Relaxed structures: P-3m1 Ag2F(01-11) on I-4 ZnIn2Te4(100)

4 cells of Ag2F(01-11) on 1 of ZnIn2Te4(100), with [2-1-10] along [010]; the film is strained by +3.6% and −1.2% in the plane and −0.6% along its normal. The learned potential PET-MAD placed the film on the substrate, for up to three pairs of terminations. DFT then relaxed up to 6 Å on each side of the interface, with the rest of the substrate held and the rest of the film rigid, and the same atoms of each slab alone.

The interface (40 Ag, 20 F, 16 In, 32 Te and 8 Zn atoms), relaxed in r2SCAN+rVV10:
116
Lattice="6.1529 0 0 0 12.3832 0 0 0 50.4" pbc="T T F"
Te 1.627 7.568 7.047
Te 4.676 10.902 6.981
In 0.036 9.179 8.551
Zn 2.68 6.663 9.14
In 3.502 11.873 9.195
Te 1.449 4.566 10.129
Te 4.843 1.67 10.259
Te 4.487 7.923 10.49
Te 1.483 10.669 10.586
Zn 0.001 0.03 11.923
In 3.058 3.113 11.918
In 6.142 6.186 11.922
Te 4.524 10.746 13.224
Te 1.766 7.829 13.361
Te 1.31 1.637 13.543
Te 4.705 4.555 13.68
In 3.076 0 14.99
Zn 3.076 6.192 14.99
In 0 9.287 14.99
Te 1.447 4.555 16.301
Te 4.843 1.637 16.438
Te 4.387 7.829 16.619
Te 1.629 10.746 16.756
Zn 0 0 18.067
In 3.076 3.096 18.067
In 0 6.192 18.067
Te 4.524 10.746 19.377
Te 1.766 7.829 19.514
Te 1.31 1.637 19.696
Te 4.705 4.555 19.833
In 3.076 0 21.143
Zn 3.076 6.192 21.143
In 0 9.287 21.143
Te 1.447 4.555 22.453
Te 4.843 1.637 22.59
Te 4.387 7.829 22.772
Te 1.629 10.746 22.909
Zn 0 0 24.22
In 3.076 3.096 24.22
In 0 6.192 24.22
Te 4.524 10.746 25.53
Te 1.766 7.829 25.667
Te 1.31 1.637 25.849
Te 4.705 4.555 25.986
In 6.075 9.183 27.268
In 3.016 12.304 27.253
Zn 3.119 6.223 27.388
Te 4.65 1.739 28.613
Te 1.312 4.821 28.738
Te 4.505 7.801 29.043
Te 1.632 10.593 29.038
Zn 0.206 0.199 29.716
In 2.9 3.193 30.344
In 0.633 6.779 30.866
Te 1.214 1.414 31.714
Te 4.348 5.123 31.784
Ag 1.176 7.006 33.669
F 2.721 9.019 33.796
F 5.751 8.966 33.771
Ag 2.75 0.692 33.869
Ag 5.798 0.747 33.921
Ag 4.228 7.077 33.861
F 4.244 2.522 33.998
Ag 2.791 4.647 34.026
Ag 5.786 4.552 34.026
Ag 1.163 10.783 33.98
Ag 4.287 10.775 34.071
F 1.275 2.962 34.259
Ag 2.68 7.935 36.105
Ag 5.847 7.937 36.102
Ag 1.216 1.775 36.221
Ag 4.253 1.762 36.226
F 5.777 3.737 36.327
Ag 1.195 5.609 36.272
Ag 4.286 5.663 36.345
F 1.187 9.843 36.305
F 4.258 9.764 36.328
Ag 2.74 11.775 36.321
Ag 5.803 11.786 36.327
F 2.796 3.782 36.354
Ag 2.738 2.791 38.518
Ag 5.814 2.791 38.518
Ag 1.199 8.982 38.518
Ag 4.276 8.982 38.518
Ag 1.199 0.456 38.649
Ag 4.276 0.456 38.649
F 1.2 4.719 38.583
F 4.276 4.719 38.583
Ag 2.738 6.648 38.649
Ag 5.814 6.648 38.649
F 2.738 10.911 38.583
F 5.814 10.911 38.583
Ag 1.194 3.819 40.844
Ag 4.27 3.819 40.844
Ag 2.732 10.011 40.844
Ag 5.809 10.011 40.844
F 2.743 5.771 40.887
F 5.82 5.771 40.887
F 1.205 11.962 40.887
F 4.282 11.962 40.887
Ag 2.739 1.45 40.977
Ag 5.815 1.45 40.977
Ag 1.201 7.642 40.977
Ag 4.277 7.642 40.977
Ag 2.73 4.753 43.166
Ag 5.806 4.753 43.166
Ag 1.191 10.945 43.166
Ag 4.268 10.945 43.166
Ag 1.198 2.366 43.254
Ag 4.275 2.366 43.254
Ag 2.736 8.557 43.254
Ag 5.813 8.557 43.254
F 2.739 0.454 43.412
F 5.815 0.454 43.412
F 1.201 6.646 43.412
F 4.277 6.646 43.412

The slab of I-4 ZnIn2Te4(100) alone (16 In, 32 Te and 8 Zn atoms), relaxed in r2SCAN+rVV10:
56
Lattice="6.1529 0 0 0 12.3832 0 0 0 38.4" pbc="T T F"
Te 1.627 7.568 6.646
Te 4.676 10.902 6.58
In 0.036 9.179 8.15
Zn 2.68 6.663 8.739
In 3.502 11.873 8.794
Te 1.449 4.566 9.728
Te 4.843 1.67 9.858
Te 4.487 7.923 10.089
Te 1.483 10.669 10.185
Zn 0.001 0.03 11.522
In 3.058 3.113 11.517
In 6.142 6.186 11.521
Te 4.524 10.746 12.823
Te 1.766 7.829 12.96
Te 1.31 1.637 13.142
Te 4.705 4.555 13.279
In 3.076 0 14.589
Zn 3.076 6.192 14.589
In 0 9.287 14.589
Te 1.447 4.555 15.9
Te 4.843 1.637 16.037
Te 4.387 7.829 16.218
Te 1.629 10.746 16.355
Zn 0 0 17.666
In 3.076 3.096 17.666
In 0 6.192 17.666
Te 4.524 10.746 18.976
Te 1.766 7.829 19.113
Te 1.31 1.637 19.295
Te 4.705 4.555 19.432
In 3.076 0 20.742
Zn 3.076 6.192 20.742
In 0 9.287 20.742
Te 1.447 4.555 22.053
Te 4.843 1.637 22.19
Te 4.387 7.829 22.371
Te 1.629 10.746 22.508
Zn 0 0 23.819
In 3.076 3.096 23.819
In 0 6.192 23.819
Te 4.524 10.746 25.129
Te 1.766 7.829 25.266
Te 1.31 1.637 25.448
Te 4.705 4.555 25.585
Zn 3.076 6.225 26.892
In 0.013 9.3 26.893
In 3.083 12.373 26.896
Te 1.611 4.462 28.222
Te 4.734 1.735 28.319
Te 4.404 7.849 28.559
Te 1.616 10.754 28.687
In 5.761 5.663 29.625
Zn 0.377 0.475 29.675
In 3.048 2.979 30.289
Te 1.455 1.36 31.761
Te 4.532 4.745 31.825

The strained slab of P-3m1 Ag2F(01-11) alone (40 Ag and 20 F atoms), relaxed in r2SCAN+rVV10:
60
Lattice="6.1529 0 0 0 12.3832 0 0 0 23.04" pbc="T T F"
F 1.203 2.831 6.736
F 4.28 2.834 6.737
F 2.742 9.024 6.736
F 5.819 9.025 6.737
Ag 2.741 0.908 6.86
Ag 5.814 0.908 6.86
Ag 1.201 7.1 6.859
Ag 4.278 7.099 6.86
Ag 2.739 4.719 6.961
Ag 5.817 4.719 6.961
Ag 1.202 10.911 6.961
Ag 4.278 10.91 6.96
Ag 1.202 1.826 9.133
Ag 4.279 1.826 9.134
Ag 2.741 8.017 9.133
Ag 5.818 8.018 9.134
F 2.74 3.716 9.228
F 5.817 3.716 9.228
F 1.203 9.908 9.228
F 4.279 9.908 9.228
Ag 1.203 5.663 9.261
Ag 4.279 5.663 9.261
Ag 2.742 11.855 9.26
Ag 5.818 11.854 9.26
Ag 2.741 2.801 11.46
Ag 5.818 2.801 11.46
F 1.203 4.729 11.525
F 4.28 4.729 11.525
Ag 1.203 8.993 11.46
Ag 4.279 8.993 11.46
F 2.741 10.921 11.525
F 5.818 10.921 11.525
Ag 1.203 0.466 11.591
Ag 4.279 0.466 11.591
Ag 2.741 6.658 11.591
Ag 5.818 6.658 11.591
Ag 1.197 3.83 13.786
Ag 4.274 3.83 13.786
F 2.747 5.781 13.83
F 5.823 5.781 13.83
Ag 2.736 10.021 13.786
Ag 5.812 10.021 13.786
F 1.209 11.973 13.83
F 4.285 11.973 13.83
Ag 2.742 1.461 13.92
Ag 5.819 1.461 13.92
Ag 1.204 7.652 13.92
Ag 4.281 7.652 13.92
Ag 2.733 4.764 16.109
Ag 5.81 4.764 16.109
Ag 1.195 10.955 16.109
Ag 4.271 10.955 16.109
Ag 1.202 2.376 16.196
Ag 4.278 2.376 16.196
Ag 2.74 8.568 16.196
Ag 5.816 8.568 16.196
F 2.742 0.465 16.355
F 5.819 0.465 16.355
F 1.204 6.656 16.355
F 4.281 6.656 16.355
